Relaxed crystal structures

MgSi16O32 (P2/m), relaxed in r2SCAN:
{"group": "P2/m", "cell": {"a": 9.867, "b": 8.345, "c": 10.042, "beta": 90.14}, "sites": [["Mg", "1a", 0, 0, 0], ["Si", "4o", 0.1383, 0.1877, 0.6545], ["Si", "4o", 0.1558, 0.3127, 0.3689], ["Si", "4o", 0.3451, 0.3128, 0.8671], ["Si", "4o", 0.3637, 0.1878, 0.1556], ["O", "2m", 0.1714, 0, 0.6365], ["O", "2m", 0.3323, 0, 0.1365], ["O", "2n", 0.1258, 0.5, 0.344], ["O", "2n", 0.3748, 0.5, 0.8424], ["O", "4o", 0.0233, 0.2104, 0.3274], ["O", "4o", 0.1899, 0.284, 0.5245], ["O", "4o", 0.2144, 0.2575, 0.7835], ["O", "4o", 0.2833, 0.2561, 0.282], ["O", "4o", 0.3166, 0.284, 0.0237], ["O", "4o", 0.4755, 0.2105, 0.8202]]}

CdSiO3 (C2/c), relaxed in r2SCAN:
{"group": "C2/c", "cell": {"a": 9.995, "b": 9.642, "c": 5.216, "beta": 103.89}, "sites": [["Cd", "4e", 0, 0.9014, 0.25], ["Cd", "4e", 0, 0.2881, 0.25], ["Si", "8f", 0.2943, 0.085, 0.2378], ["O", "8f", 0.1281, 0.0934, 0.1656], ["O", "8f", 0.3728, 0.2239, 0.3558], ["O", "8f", 0.345, 0.0373, 0.9686]]}

Tl2Si2O7 (C2/m), relaxed in r2SCAN:
{"group": "C2/m", "cell": {"a": 6.902, "b": 8.834, "c": 4.741, "beta": 102.86}, "sites": [["Tl", "4g", 0, 0.3041, 0], ["Si", "4i", 0.2143, 0, 0.414], ["O", "2c", 0, 0, 0.5], ["O", "4i", 0.3834, 0, 0.7136], ["O", "8j", 0.2335, 0.1524, 0.2265]]}

In2Si2O7 (P41212), relaxed in r2SCAN:
{"group": "P4_12_12", "cell": {"a": 6.483, "c": 11.739}, "sites": [["In", "8b", 0.8802, 0.356, 0.1352], ["Si", "8b", 0.9027, 0.1511, 0.6206], ["O", "4a", 0.3155, 0.3155, 0], ["O", "8b", 0.0756, 0.9701, 0.6241], ["O", "8b", 0.0505, 0.3386, 0.5705], ["O", "8b", 0.6913, 0.1359, 0.5467]]}

CdSiO3 (I41/a), relaxed in r2SCAN:
{"group": "I4_1/a", "origin": 2, "cell": {"a": 12.075, "c": 11.898}, "sites": [["Cd", "16f", 0.1251, 0.0031, 0.7429], ["Cd", "8e", 0, 0.25, 0.3762], ["Cd", "8d", 0, 0, 0.5], ["Si", "8c", 0, 0, 0], ["Si", "4b", 0, 0.25, 0.625], ["Si", "4a", 0, 0.25, 0.125], ["Si", "16f", 0.1273, 0.0173, 0.2354], ["O", "16f", 0.034, 0.0653, 0.3211], ["O", "16f", 0.051, 0.9627, 0.1328], ["O", "16f", 0.2215, 0.1133, 0.1923], ["O", "16f", 0.2068, 0.9256, 0.2924], ["O", "16f", 0.9332, 0.1695, 0.5375], ["O", "16f", 0.8968, 0.2171, 0.2119]]}

SnSiO4 (P21), relaxed in r2SCAN:
{"group": "P2_1", "cell": {"a": 9.083, "b": 4.76, "c": 6.483, "beta": 89.96}, "sites": [["Sn", "2a", 0.1299, 0.4923, 0.1216], ["Sn", "2a", 0.1246, 0.5, 0.6265], ["Si", "2a", 0.3092, 0.0259, 0.87], ["Si", "2a", 0.4457, 0.6441, 0.3823], ["O", "2a", 0.0014, 0.347, 0.8743], ["O", "2a", 0.0168, 0.3357, 0.3752], ["O", "2a", 0.2652, 0.1698, 0.0842], ["O", "2a", 0.2459, 0.162, 0.6608], ["O", "2a", 0.2399, 0.6992, 0.8725], ["O", "2a", 0.2624, 0.6287, 0.3739], ["O", "2a", 0.496, 0.9643, 0.4229], ["O", "2a", 0.488, 0.0292, 0.834]]}

SnSiO4 (P-1), relaxed in r2SCAN:
{"group": "P-1", "cell": {"a": 13.808, "b": 4.794, "c": 6.466, "alpha": 89.46, "beta": 89.49, "gamma": 96.51}, "sites": [["Sn", "1a", 0, 0, 0], ["Sn", "1b", 0, 0, 0.5], ["Sn", "2i", 0.171, 0.5437, 0.7441], ["Sn", "2i", 0.1676, 0.5507, 0.2475], ["Si", "2i", 0.2904, 0.1188, 0.4927], ["Si", "2i", 0.3793, 0.7723, 0.0009], ["Si", "2i", 0.451, 0.29, 0.2351], ["O", "2i", 0.0891, 0.3714, 0.5008], ["O", "2i", 0.0967, 0.3633, -0.0031], ["O", "2i", 0.0748, 0.85, 0.7518], ["O", "2i", 0.0738, 0.8508, 0.2454], ["O", "2i", 0.2609, 0.251, 0.7075], ["O", "2i", 0.2487, 0.2445, 0.2839], ["O", "2i", 0.2429, 0.7799, 0.4952], ["O", "2i", 0.2587, 0.7077, -0.0087], ["O", "2i", 0.4061, 0.0999, 0.0456], ["O", "2i", 0.4089, 0.1614, 0.4551], ["O", "2i", 0.4203, 0.6021, 0.1925], ["O", "2i", 0.4305, 0.7001, 0.7838]]}

In2Si2O7 (P21/c), relaxed in r2SCANh:
{"group": "P2_1/c", "cell": {"a": 4.694, "b": 10.313, "c": 5.394, "beta": 97.03}, "sites": [["In", "4e", 0.8928, 0.3477, 0.0922], ["Si", "4e", 0.3603, 0.3875, 0.6509], ["O", "2b", 0.5, 0, 0], ["O", "4e", 0.2066, 0.4541, 0.8758], ["O", "4e", 0.1164, 0.3157, 0.4597], ["O", "4e", 0.6173, 0.2919, 0.7662]]}

SnSiO4 (P21/c), relaxed in r2SCAN:
{"group": "P2_1/c", "cell": {"a": 5.264, "b": 4.535, "c": 5.279, "beta": 111.68}, "sites": [["Si", "2a", 0, 0, 0], ["Sn", "2d", 0.5, 0, 0.5], ["O", "4e", 0.1265, 0.2875, 0.8183], ["O", "4e", 0.6766, 0.3422, 0.3833]]}

In2Si2O7 (Pnma), relaxed in r2SCANh:
{"group": "Pnma", "cell": {"a": 13.281, "b": 7.793, "c": 4.921}, "sites": [["In", "8d", 0.1283, 0.9939, 0.3504], ["Si", "4c", 0.3212, 0.25, 0.3735], ["Si", "4c", 0.5446, 0.25, 0.6253], ["O", "8d", 0.2704, 0.0785, 0.4961], ["O", "4c", 0.3428, 0.25, 0.0505], ["O", "4c", 0.4256, 0.25, 0.5447], ["O", "8d", 0.5482, 0.0737, 0.7961], ["O", "4c", 0.6098, 0.25, 0.3457]]}

In2Si2O7 (P21/c), relaxed in r2SCANh:
{"group": "P2_1/n", "cell": {"a": 4.95, "b": 13.562, "c": 7.716, "beta": 90.9}, "sites": [["In", "4e", 0.3476, 0.1598, 1.0077], ["In", "4e", 0.3686, 0.1194, 0.4991], ["Si", "4e", 0.3828, 0.3355, 0.2684], ["Si", "4e", 0.6292, 0.5471, 0.2639], ["O", "4e", 0.5006, 0.3036, 0.0817], ["O", "4e", 0.5029, 0.2589, 0.4131], ["O", "4e", 0.0589, 0.3458, 0.2547], ["O", "4e", 0.5564, 0.4334, 0.3286], ["O", "4e", 0.7782, 0.531, 0.0787], ["O", "4e", 0.8218, 0.5886, 0.4098], ["O", "4e", 0.3448, 0.6073, 0.2503]]}
